Relaxed structures from a DFT study of these cases:
- Ru on Si's site in RuSi (Pm-3m)
- interstitial Si in RuSi (Pm-3m)
- interstitial Ru in RuSi (Pm-3m)
- Si vacancy in RuSi (Pm-3m)
- Ru vacancy in RuSi (Pm-3m)
- Si on Ru's site in RuSi (Pm-3m)

They can include metastable forms and reference structures, such as a clean host or a free molecule. Learned potentials proposed many of the starting structures, and made any amorphous part.

A periodic cell (Ru107Si109), relaxed in r2SCAN:
216
Lattice="8.7415 8.7415 8.7415 -8.7415 8.7415 -8.7415 -8.7415 -8.7415 8.7415" pbc="T T T"
Si -7.253 7.253 -7.253
Ru -8.741 5.829 -5.829
Ru -5.823 5.823 -5.823
Ru -5.829 8.741 -5.829
Si -10.198 4.368 -4.368
Si -7.285 4.368 -4.368
Si -4.371 4.371 -4.371
Si -7.284 7.284 -4.366
Si -4.368 7.285 -4.368
Si -4.368 10.198 -4.368
Ru -11.654 2.914 -2.914
Ru -8.741 2.913 -2.913
Ru -5.828 2.914 -2.914
Ru -2.919 2.919 -2.919
Ru -8.741 5.827 -2.916
Ru -5.828 5.828 -2.913
Ru -2.914 5.828 -2.914
Ru -5.827 8.741 -2.916
Ru -2.913 8.741 -2.913
Ru -2.914 11.654 -2.914
Si -13.108 1.458 -1.458
Si -10.198 1.457 -1.457
Si -7.285 1.457 -1.457
Si -4.375 1.458 -1.458
Si -1.488 1.488 -1.488
Si -10.198 4.371 -1.457
Si -7.285 4.371 -1.457
Si -4.374 4.374 -1.457
Si -1.458 4.375 -1.458
Si -7.284 7.284 -1.456
Si -4.371 7.285 -1.457
Si -1.457 7.285 -1.457
Si -4.371 10.198 -1.457
Si -1.457 10.198 -1.457
Si -1.458 13.108 -1.458
Ru -14.603 0 0
Ru -11.665 0 0
Ru -8.741 0 0
Ru -5.818 0 0
Ru -2.88 0 0
Si 0 0 0
Ru -11.657 2.914 0
Ru -8.741 2.914 0
Ru -5.826 2.914 0
Ru -2.913 2.913 0
Ru 0 2.88 0
Ru -8.741 5.828 0
Ru -5.828 5.828 0
Ru -2.914 5.826 0
Ru 0 5.818 0
Ru -5.828 8.741 0
Ru -2.914 8.741 0
Ru 0 8.741 0
Ru -2.914 11.657 0
Ru 0 11.665 0
Ru 0 14.603 0
Si -13.108 -1.458 1.458
Si -10.198 -1.457 1.457
Si -7.285 -1.457 1.457
Si -4.375 -1.458 1.458
Si -1.488 -1.488 1.488
Si -13.108 1.458 1.458
Si -10.198 1.457 1.457
Si -7.285 1.457 1.457
Si -4.375 1.458 1.458
Si -1.488 1.488 1.488
Si 1.488 1.488 1.488
Si -10.198 4.371 1.457
Si -7.285 4.371 1.457
Si -4.374 4.374 1.457
Si -1.458 4.375 1.458
Si 1.458 4.375 1.458
Si -7.284 7.284 1.456
Si -4.371 7.285 1.457
Si -1.457 7.285 1.457
Si 1.457 7.285 1.457
Si -4.371 10.198 1.457
Si -1.457 10.198 1.457
Si 1.457 10.198 1.457
Si -1.458 13.108 1.458
Si 1.458 13.108 1.458
Ru -11.654 -2.914 2.914
Ru -8.741 -2.913 2.913
Ru -5.828 -2.914 2.914
Ru -2.919 -2.919 2.919
Ru -11.657 0 2.914
Ru -8.741 0 2.914
Ru -5.826 0 2.914
Ru -2.913 0 2.913
Ru 0 0 2.88
Ru -11.654 2.914 2.914
Ru -8.741 2.913 2.913
Ru -5.828 2.914 2.914
Ru -2.919 2.919 2.919
Ru 0 2.913 2.913
Ru 2.919 2.919 2.919
Ru -8.741 5.827 2.916
Ru -5.828 5.828 2.913
Ru -2.914 5.828 2.914
Ru 0 5.826 2.914
Ru 2.914 5.828 2.914
Ru -5.827 8.741 2.916
Ru -2.913 8.741 2.913
Ru 0 8.741 2.914
Ru 2.913 8.741 2.913
Ru -2.914 11.654 2.914
Ru 0 11.657 2.914
Ru 2.914 11.654 2.914
Si -10.198 -4.368 4.368
Si -7.285 -4.368 4.368
Si -4.371 -4.371 4.371
Si -10.198 -1.457 4.371
Si -7.285 -1.457 4.371
Si -4.374 -1.457 4.374
Si -1.458 -1.458 4.375
Si -10.198 1.457 4.371
Si -7.285 1.457 4.371
Si -4.374 1.457 4.374
Si -1.458 1.458 4.375
Si 1.458 1.458 4.375
Si -10.198 4.368 4.368
Si -7.285 4.368 4.368
Si -4.371 4.371 4.371
Si -1.457 4.374 4.374
Si 1.457 4.374 4.374
Si 4.371 4.371 4.371
Si -7.284 7.284 4.366
Si -4.368 7.285 4.368
Si -1.457 7.285 4.371
Si 1.457 7.285 4.371
Si 4.368 7.285 4.368
Si -4.368 10.198 4.368
Si -1.457 10.198 4.371
Si 1.457 10.198 4.371
Si 4.368 10.198 4.368
Ru -8.741 -5.829 5.829
Ru -5.823 -5.823 5.823
Ru -8.741 -2.916 5.827
Ru -5.828 -2.913 5.828
Ru -2.914 -2.914 5.828
Ru -8.741 0 5.828
Ru -5.828 0 5.828
Ru -2.914 0 5.826
Ru 0 0 5.818
Ru -8.741 2.916 5.827
Ru -5.828 2.913 5.828
Ru -2.914 2.914 5.828
Ru 0 2.914 5.826
Ru 2.914 2.914 5.828
Ru -8.741 5.829 5.829
Ru -5.823 5.823 5.823
Ru -2.913 5.828 5.828
Ru 0 5.828 5.828
Ru 2.913 5.828 5.828
Ru 5.823 5.823 5.823
Ru -5.829 8.741 5.829
Ru -2.916 8.741 5.827
Ru 0 8.741 5.828
Ru 2.916 8.741 5.827
Ru 5.829 8.741 5.829
Si -7.253 -7.253 7.253
Si -7.284 -4.366 7.284
Si -4.368 -4.368 7.285
Si -7.284 -1.456 7.284
Si -4.371 -1.457 7.285
Si -1.457 -1.457 7.285
Si -7.284 1.456 7.284
Si -4.371 1.457 7.285
Si -1.457 1.457 7.285
Si 1.457 1.457 7.285
Si -7.284 4.366 7.284
Si -4.368 4.368 7.285
Si -1.457 4.371 7.285
Si 1.457 4.371 7.285
Si 4.368 4.368 7.285
Si -7.253 7.253 7.253
Si -4.366 7.284 7.284
Si -1.456 7.284 7.284
Si 1.456 7.284 7.284
Si 4.366 7.284 7.284
Si 7.253 7.253 7.253
Ru -5.829 -5.829 8.741
Ru -5.827 -2.916 8.741
Ru -2.913 -2.913 8.741
Ru -5.828 0 8.741
Ru -2.914 0 8.741
Ru 0 0 8.741
Ru -5.827 2.916 8.741
Ru -2.913 2.913 8.741
Ru 0 2.914 8.741
Ru 2.913 2.913 8.741
Ru -5.829 5.829 8.741
Ru -2.916 5.827 8.741
Ru 0 5.828 8.741
Ru 2.916 5.827 8.741
Ru 5.829 5.829 8.741
Si -4.368 -4.368 10.198
Si -4.371 -1.457 10.198
Si -1.457 -1.457 10.198
Si -4.371 1.457 10.198
Si -1.457 1.457 10.198
Si 1.457 1.457 10.198
Si -4.368 4.368 10.198
Si -1.457 4.371 10.198
Si 1.457 4.371 10.198
Si 4.368 4.368 10.198
Ru -2.914 -2.914 11.654
Ru -2.914 0 11.657
Ru 0 0 11.665
Ru -2.914 2.914 11.654
Ru 0 2.914 11.657
Ru 2.914 2.914 11.654
Si -1.458 -1.458 13.108
Si -1.458 1.458 13.108
Si 1.458 1.458 13.108
Ru 0 0 14.603

A periodic cell (Ru109Si107), relaxed in r2SCAN:
216
Lattice="8.7415 8.7415 8.7415 -8.7415 8.7415 -8.7415 -8.7415 -8.7415 8.7415" pbc="T T T"
Si -7.285 7.343 -7.285
Ru -5.79 8.704 -5.79
Si -7.285 7.272 -4.358
Si -4.36 7.274 -4.36
Si -4.358 10.198 -4.358
Ru -8.74 2.913 -2.914
Ru -5.829 2.913 -2.914
Ru -8.742 5.823 -2.909
Ru -5.828 5.823 -2.909
Ru -2.914 5.828 -2.914
Ru -5.826 8.74 -2.904
Ru -2.909 8.741 -2.909
Ru -2.909 11.655 -2.909
Si -10.196 1.457 -1.456
Si -7.285 1.457 -1.457
Si -4.373 1.457 -1.456
Si -10.199 4.367 -1.453
Si -7.285 4.367 -1.454
Si -4.37 4.367 -1.453
Si -1.468 4.382 -1.468
Si -7.285 7.286 -1.455
Si -4.375 7.289 -1.458
Si -1.453 7.284 -1.453
Si -4.372 10.198 -1.455
Si -1.454 10.198 -1.454
Si -1.453 13.113 -1.453
Ru -8.738 0.001 0.001
Ru -5.831 0.001 0.001
Ru -11.646 2.915 -0.001
Ru -8.738 2.913 0.001
Ru -5.831 2.913 0.001
Ru -2.923 2.915 -0.001
Ru -0.038 2.952 -0.038
Ru -8.74 5.828 0.001
Ru -5.829 5.828 0.001
Ru -2.919 5.832 0
Ru -0.001 5.837 -0.001
Ru -5.828 8.742 0.003
Ru -2.914 8.743 0.001
Ru 0.001 8.745 0.001
Ru -2.914 11.654 0.001
Ru 0.001 11.652 0.001
Ru -0.001 14.56 -0.001
Si -10.196 -1.456 1.457
Si -7.285 -1.457 1.457
Si -4.373 -1.456 1.457
Si -13.171 1.457 1.457
Si -10.208 1.457 1.457
Si -7.285 1.457 1.457
Si -4.361 1.457 1.457
Si -1.399 1.457 1.457
Ru 1.457 1.457 1.457
Si 1.457 4.312 1.457
Si -10.196 4.369 1.457
Si -7.285 4.371 1.457
Si -4.373 4.369 1.457
Si -1.47 4.384 1.457
Si -7.285 7.285 1.457
Si -4.374 7.288 1.457
Si -1.456 7.287 1.457
Si 1.457 7.275 1.457
Si -4.371 10.198 1.457
Si -1.457 10.198 1.457
Si 1.457 10.198 1.457
Si -1.456 13.11 1.457
Si 1.457 13.122 1.457
Ru -8.74 -2.914 2.913
Ru -5.829 -2.914 2.913
Ru -11.646 -0.001 2.915
Ru -8.738 0.001 2.913
Ru -5.831 0.001 2.913
Ru -2.923 -0.001 2.915
Ru -11.646 2.915 2.915
Ru -8.738 2.913 2.913
Ru -5.831 2.913 2.913
Ru -2.923 2.915 2.915
Ru -8.74 5.828 2.913
Ru -5.829 5.828 2.913
Ru -2.919 5.832 2.914
Ru -0.001 5.837 2.915
Ru 2.915 5.837 2.915
Ru -5.828 8.742 2.911
Ru -2.914 8.743 2.913
Ru 0.001 8.745 2.913
Ru 2.913 8.745 2.913
Ru -2.914 11.654 2.913
Ru 0.001 11.652 2.913
Ru 2.913 11.652 2.913
Ru -0.001 14.56 2.915
Ru 2.915 14.56 2.915
Ru -0.038 -0.038 2.952
Ru -0.038 2.952 2.952
Ru 2.952 2.952 2.952
Si 1.457 1.457 4.312
Si -10.199 -1.453 4.367
Si -7.285 -1.454 4.367
Si -4.37 -1.453 4.367
Si -1.468 -1.468 4.382
Si -10.196 1.457 4.369
Si -7.285 1.457 4.371
Si -4.373 1.457 4.369
Si -1.47 1.457 4.384
Si -10.199 4.367 4.367
Si -7.285 4.367 4.367
Si -4.37 4.367 4.367
Si -1.468 4.382 4.382
Si 1.457 4.384 4.384
Si 4.382 4.382 4.382
Si -7.285 7.286 4.369
Si -4.375 7.289 4.372
Si -1.453 7.284 4.367
Si 1.457 7.287 4.369
Si 4.367 7.284 4.367
Si -4.372 10.198 4.369
Si -1.454 10.198 4.367
Si 1.457 10.198 4.371
Si 4.367 10.198 4.367
Si -1.453 13.113 4.367
Si 1.457 13.11 4.369
Si 4.367 13.113 4.367
Ru -8.742 -2.909 5.823
Ru -5.828 -2.909 5.823
Ru -2.914 -2.914 5.828
Ru -8.74 0.001 5.828
Ru -5.829 0.001 5.828
Ru -2.919 0 5.832
Ru -0.001 -0.001 5.837
Ru -8.74 2.913 5.828
Ru -5.829 2.913 5.828
Ru -2.919 2.914 5.832
Ru -0.001 2.915 5.837
Ru 2.915 2.915 5.837
Ru -8.742 5.823 5.823
Ru -5.828 5.823 5.823
Ru -2.914 5.828 5.828
Ru 0 5.832 5.832
Ru 2.914 5.832 5.832
Ru 5.828 5.828 5.828
Ru -5.826 8.74 5.818
Ru -2.909 8.741 5.823
Ru 0.001 8.743 5.828
Ru 2.913 8.743 5.828
Ru 5.823 8.741 5.823
Ru -2.909 11.655 5.823
Ru 5.823 11.655 5.823
Si -7.285 -7.285 7.343
Si -7.285 -4.358 7.272
Si -4.36 -4.36 7.274
Si -7.285 -1.455 7.286
Si -4.375 -1.458 7.289
Si -1.453 -1.453 7.284
Si -7.285 1.457 7.285
Si -4.374 1.457 7.288
Si -1.456 1.457 7.287
Si 1.457 1.457 7.275
Si -7.285 4.369 7.286
Si -4.375 4.372 7.289
Si -1.453 4.367 7.284
Si 1.457 4.369 7.287
Si 4.367 4.367 7.284
Si -7.285 7.272 7.272
Si -4.36 7.274 7.274
Si -1.458 7.289 7.289
Si 1.457 7.288 7.288
Si 4.372 7.289 7.289
Si 7.274 7.274 7.274
Si -4.358 10.198 7.272
Si 7.272 10.198 7.272
Ru -5.79 -5.79 8.704
Ru -5.826 -2.904 8.74
Ru -2.909 -2.909 8.741
Ru -5.828 0.003 8.742
Ru -2.914 0.001 8.743
Ru 0.001 0.001 8.745
Ru -5.828 2.911 8.742
Ru -2.914 2.913 8.743
Ru 0.001 2.913 8.745
Ru 2.913 2.913 8.745
Ru -5.826 5.818 8.74
Ru -2.909 5.823 8.741
Ru 0.001 5.828 8.743
Ru 2.913 5.828 8.743
Ru 5.823 5.823 8.741
Ru -5.79 8.704 8.704
Ru -2.904 8.74 8.74
Ru 5.818 8.74 8.74
Ru 8.704 8.704 8.704
Si -4.358 -4.358 10.198
Si -4.372 -1.455 10.198
Si -1.454 -1.454 10.198
Si -4.371 1.457 10.198
Si -1.457 1.457 10.198
Si 1.457 1.457 10.198
Si -4.372 4.369 10.198
Si -1.454 4.367 10.198
Si 1.457 4.371 10.198
Si 4.367 4.367 10.198
Si -4.358 7.272 10.198
Si 7.272 7.272 10.198
Ru -2.909 -2.909 11.655
Ru -2.914 0.001 11.654
Ru 0.001 0.001 11.652
Ru -2.914 2.913 11.654
Ru 0.001 2.913 11.652
Ru 2.913 2.913 11.652
Ru -2.909 5.823 11.655
Ru 5.823 5.823 11.655
Si -1.453 -1.453 13.113
Si -1.456 1.457 13.11
Si 1.457 1.457 13.122
Si -1.453 4.367 13.113
Si 1.457 4.369 13.11
Si 4.367 4.367 13.113
Ru -0.001 -0.001 14.56
Ru -0.001 2.915 14.56
Ru 2.915 2.915 14.56
